Relaxed structures from a DFT study of SiH2Cl2 adsorbed on bare Ti(0001)

They can include metastable forms and reference structures, such as a clean host or a free molecule. Learned potentials proposed many of the starting structures, and made any amorphous part.

A slab (Cl2H2SiTi64, net moment 6.5 μB), relaxed in r2SCAN+rVV10 with the first 32 atoms held:
69
Lattice="11.7103 0 0 -5.8552 10.1414 0 0 0 28" pbc="T T F"
Ti 0 1.69 5
Ti 2.928 1.69 5
Ti 5.855 1.69 5
Ti 8.783 1.69 5
Ti -1.464 4.226 5
Ti 1.464 4.226 5
Ti 4.391 4.226 5
Ti 7.319 4.226 5
Ti -2.928 6.761 5
Ti 0 6.761 5
Ti 2.928 6.761 5
Ti 5.855 6.761 5
Ti -4.391 9.296 5
Ti -1.464 9.296 5
Ti 1.464 9.296 5
Ti 4.391 9.296 5
Ti 1.464 0.845 7.313
Ti 4.391 0.845 7.313
Ti 7.319 0.845 7.313
Ti 10.246 0.845 7.313
Ti 0 3.381 7.313
Ti 2.928 3.381 7.313
Ti 5.855 3.381 7.313
Ti 8.783 3.381 7.313
Ti -1.464 5.916 7.313
Ti 1.464 5.916 7.313
Ti 4.391 5.916 7.313
Ti 7.319 5.916 7.313
Ti -2.928 8.451 7.313
Ti 0 8.451 7.313
Ti 2.928 8.451 7.313
Ti 5.855 8.451 7.313
Ti 8.804 1.635 9.732
Ti 1.473 4.107 9.717
Ti -1.382 4.234 9.749
Ti -0.068 6.807 9.71
Ti 2.936 6.778 9.672
Ti -4.35 9.279 9.723
Ti 1.414 9.309 9.739
Ti 4.455 9.332 9.684
Ti 0.002 1.69 9.801
Ti 2.975 1.674 9.794
Ti 5.885 1.765 9.756
Ti 4.329 4.259 9.835
Ti 7.278 4.253 9.789
Ti -2.981 6.707 9.757
Ti 5.81 6.747 9.833
Ti -1.394 9.282 9.797
Ti 1.397 5.81 11.762
Ti 3.016 8.553 11.826
Ti 10.225 0.842 11.944
Ti 7.309 0.865 11.938
Ti 8.793 3.378 11.861
Ti -1.482 5.923 11.944
Ti -2.861 8.42 11.919
Ti 5.89 8.529 11.926
Ti 1.508 0.765 11.97
Ti 4.502 0.845 11.968
Ti -0.034 3.39 12.029
Ti 5.8 3.391 12.047
Ti 7.318 5.949 12.044
Ti 2.917 3.336 12.071
Ti 4.224 6.013 12.072
Ti 0.179 8.341 12.092
H 4.403 2.476 13.06
Si 2.311 7.067 13.71
Cl 1.378 2.424 13.82
Cl 5.8 5.155 13.824
H 2.257 7.051 15.204

A slab (Cl2H2SiTi64, net moment 6.5 μB), relaxed in r2SCAN+rVV10 with the first 32 atoms held:
69
Lattice="11.7103 0 0 -5.8552 10.1414 0 0 0 28" pbc="T T F"
Ti 0 1.69 5
Ti 2.928 1.69 5
Ti 5.855 1.69 5
Ti 8.783 1.69 5
Ti -1.464 4.226 5
Ti 1.464 4.226 5
Ti 4.391 4.226 5
Ti 7.319 4.226 5
Ti -2.928 6.761 5
Ti 0 6.761 5
Ti 2.928 6.761 5
Ti 5.855 6.761 5
Ti -4.391 9.296 5
Ti -1.464 9.296 5
Ti 1.464 9.296 5
Ti 4.391 9.296 5
Ti 1.464 0.845 7.313
Ti 4.391 0.845 7.313
Ti 7.319 0.845 7.313
Ti 10.246 0.845 7.313
Ti 0 3.381 7.313
Ti 2.928 3.381 7.313
Ti 5.855 3.381 7.313
Ti 8.783 3.381 7.313
Ti -1.464 5.916 7.313
Ti 1.464 5.916 7.313
Ti 4.391 5.916 7.313
Ti 7.319 5.916 7.313
Ti -2.928 8.451 7.313
Ti 0 8.451 7.313
Ti 2.928 8.451 7.313
Ti 5.855 8.451 7.313
Ti 5.859 1.726 9.729
Ti 8.802 1.76 9.732
Ti 4.331 4.201 9.743
Ti 5.893 6.666 9.721
Ti -0.015 6.783 9.738
Ti -4.367 9.308 9.68
Ti -1.393 9.308 9.664
Ti 4.287 9.344 9.674
Ti 0.03 1.623 9.815
Ti -1.407 4.213 9.795
Ti 1.488 4.182 9.784
Ti -2.925 6.737 9.778
Ti 2.99 6.813 9.764
Ti 1.462 9.283 9.771
Ti 2.906 1.638 9.856
Ti 7.356 4.29 9.85
Ti 5.696 8.452 11.746
Ti 10.185 0.815 11.943
Ti 7.348 0.892 11.898
Ti 5.823 3.421 11.922
Ti 1.478 5.926 11.879
Ti 4.419 5.891 11.947
Ti -2.815 8.566 11.884
Ti 4.497 0.778 11.957
Ti 0.024 3.332 12.013
Ti 2.973 3.361 12.036
Ti 8.808 3.378 12.018
Ti -1.419 5.927 11.993
Ti 2.905 8.448 11.988
Ti -0.008 8.452 11.967
Ti 1.432 0.66 12.109
Ti 7.323 6.141 12.155
H -1.41 9.278 13.015
Si -4.586 8.586 13.722
Cl 1.499 2.475 13.831
Cl -2.867 5.044 13.838
H -4.503 8.565 15.215

A slab (Cl2H2SiTi64, net moment 9.4 μB), relaxed in rev-vdW-DF2 with the first 32 atoms held:
69
Lattice="11.6682 0 0 -5.8341 10.1049 0 0 0 27.8992" pbc="T T F"
Ti 0 1.684 4.982
Ti 2.917 1.684 4.982
Ti 5.834 1.684 4.982
Ti 8.751 1.684 4.982
Ti -1.459 4.211 4.982
Ti 1.459 4.211 4.982
Ti 4.375 4.211 4.982
Ti 7.293 4.211 4.982
Ti -2.917 6.737 4.982
Ti 0 6.737 4.982
Ti 2.917 6.737 4.982
Ti 5.834 6.737 4.982
Ti -4.375 9.262 4.982
Ti -1.459 9.262 4.982
Ti 1.459 9.262 4.982
Ti 4.375 9.262 4.982
Ti 1.459 0.842 7.287
Ti 4.375 0.842 7.287
Ti 7.293 0.842 7.287
Ti 10.209 0.842 7.287
Ti 0 3.369 7.287
Ti 2.918 3.369 7.287
Ti 5.834 3.369 7.287
Ti 8.751 3.369 7.287
Ti -1.459 5.895 7.287
Ti 1.459 5.895 7.287
Ti 4.375 5.895 7.287
Ti 7.293 5.895 7.287
Ti -2.917 8.421 7.287
Ti 0 8.421 7.287
Ti 2.918 8.421 7.287
Ti 5.834 8.421 7.287
Ti 1.463 4.066 9.618
Ti -1.397 4.281 9.646
Ti -0.118 6.779 9.641
Ti 2.899 6.765 9.615
Ti -4.329 9.164 9.599
Ti 1.359 9.297 9.618
Ti 4.521 9.365 9.603
Ti 8.751 1.589 9.704
Ti -0.064 1.744 9.715
Ti 2.985 1.703 9.725
Ti 5.863 1.744 9.669
Ti 7.181 4.244 9.693
Ti -2.962 6.655 9.651
Ti -1.44 9.253 9.686
Ti 4.284 4.267 9.761
Ti 5.731 6.742 9.762
Ti 3.032 8.611 11.642
Ti 8.75 3.408 11.723
Ti 1.373 5.762 11.658
Ti 1.458 0.715 11.753
Ti -2.862 8.385 11.804
Ti 5.892 8.51 11.849
Ti 4.47 0.806 11.868
Ti 7.266 0.812 11.882
Ti 10.207 0.876 11.947
Ti 5.753 3.334 11.929
Ti -0.098 3.443 11.902
Ti -1.495 5.925 11.918
Ti 7.308 5.92 11.904
Ti 0.171 8.339 11.916
Ti 2.882 3.327 11.987
Ti 4.156 5.996 11.994
H 4.357 2.438 12.979
Si 2.195 7.21 13.545
Cl 1.225 2.317 13.637
Cl 5.788 5.151 13.688
H 2.136 7.236 15.05

A slab (Cl2H2SiTi64, net moment 2.8 μB), relaxed in vdW-DF2 with the first 32 atoms held:
69
Lattice="11.8977 0 0 -5.9488 10.3037 0 0 0 28.448" pbc="T T F"
Ti 0 1.717 5.08
Ti 2.975 1.717 5.08
Ti 5.949 1.717 5.08
Ti 8.924 1.717 5.08
Ti -1.487 4.294 5.08
Ti 1.487 4.294 5.08
Ti 4.461 4.294 5.08
Ti 7.436 4.294 5.08
Ti -2.975 6.869 5.08
Ti 0 6.869 5.08
Ti 2.975 6.869 5.08
Ti 5.949 6.869 5.08
Ti -4.461 9.445 5.08
Ti -1.487 9.445 5.08
Ti 1.487 9.445 5.08
Ti 4.461 9.445 5.08
Ti 1.487 0.859 7.43
Ti 4.461 0.859 7.43
Ti 7.436 0.859 7.43
Ti 10.41 0.859 7.43
Ti 0 3.435 7.43
Ti 2.975 3.435 7.43
Ti 5.949 3.435 7.43
Ti 8.924 3.435 7.43
Ti -1.487 6.011 7.43
Ti 1.487 6.011 7.43
Ti 4.461 6.011 7.43
Ti 7.436 6.011 7.43
Ti -2.975 8.586 7.43
Ti 0 8.586 7.43
Ti 2.975 8.586 7.43
Ti 5.949 8.586 7.43
Ti 1.487 4.161 9.816
Ti -1.418 4.343 9.837
Ti -3.034 6.805 9.834
Ti -0.1 6.924 9.832
Ti 2.963 6.889 9.814
Ti -4.425 9.382 9.795
Ti 1.393 9.472 9.823
Ti 4.573 9.53 9.783
Ti 8.921 1.643 9.873
Ti 3.022 1.724 9.928
Ti -0.041 1.769 9.918
Ti 5.967 1.784 9.851
Ti 4.387 4.349 9.948
Ti 7.343 4.333 9.891
Ti -1.455 9.428 9.87
Ti 5.856 6.867 9.965
Ti 1.396 5.876 11.914
Ti 3.078 8.754 11.908
Ti 1.481 0.729 12.036
Ti 8.93 3.467 11.963
Ti -2.929 8.564 12.023
Ti 4.565 0.82 12.091
Ti 7.41 0.853 12.087
Ti 10.393 0.876 12.124
Ti -1.54 6.03 12.105
Ti 5.994 8.682 12.064
Ti 2.966 3.404 12.205
Ti 5.884 3.398 12.16
Ti -0.097 3.505 12.155
Ti 7.463 6.044 12.153
Ti 4.226 6.108 12.245
Ti 0.144 8.523 12.166
H 4.456 2.488 13.193
Si 2.217 7.337 13.827
Cl 1.313 2.417 13.956
Cl 5.919 5.255 13.994
H 2.172 7.351 15.324
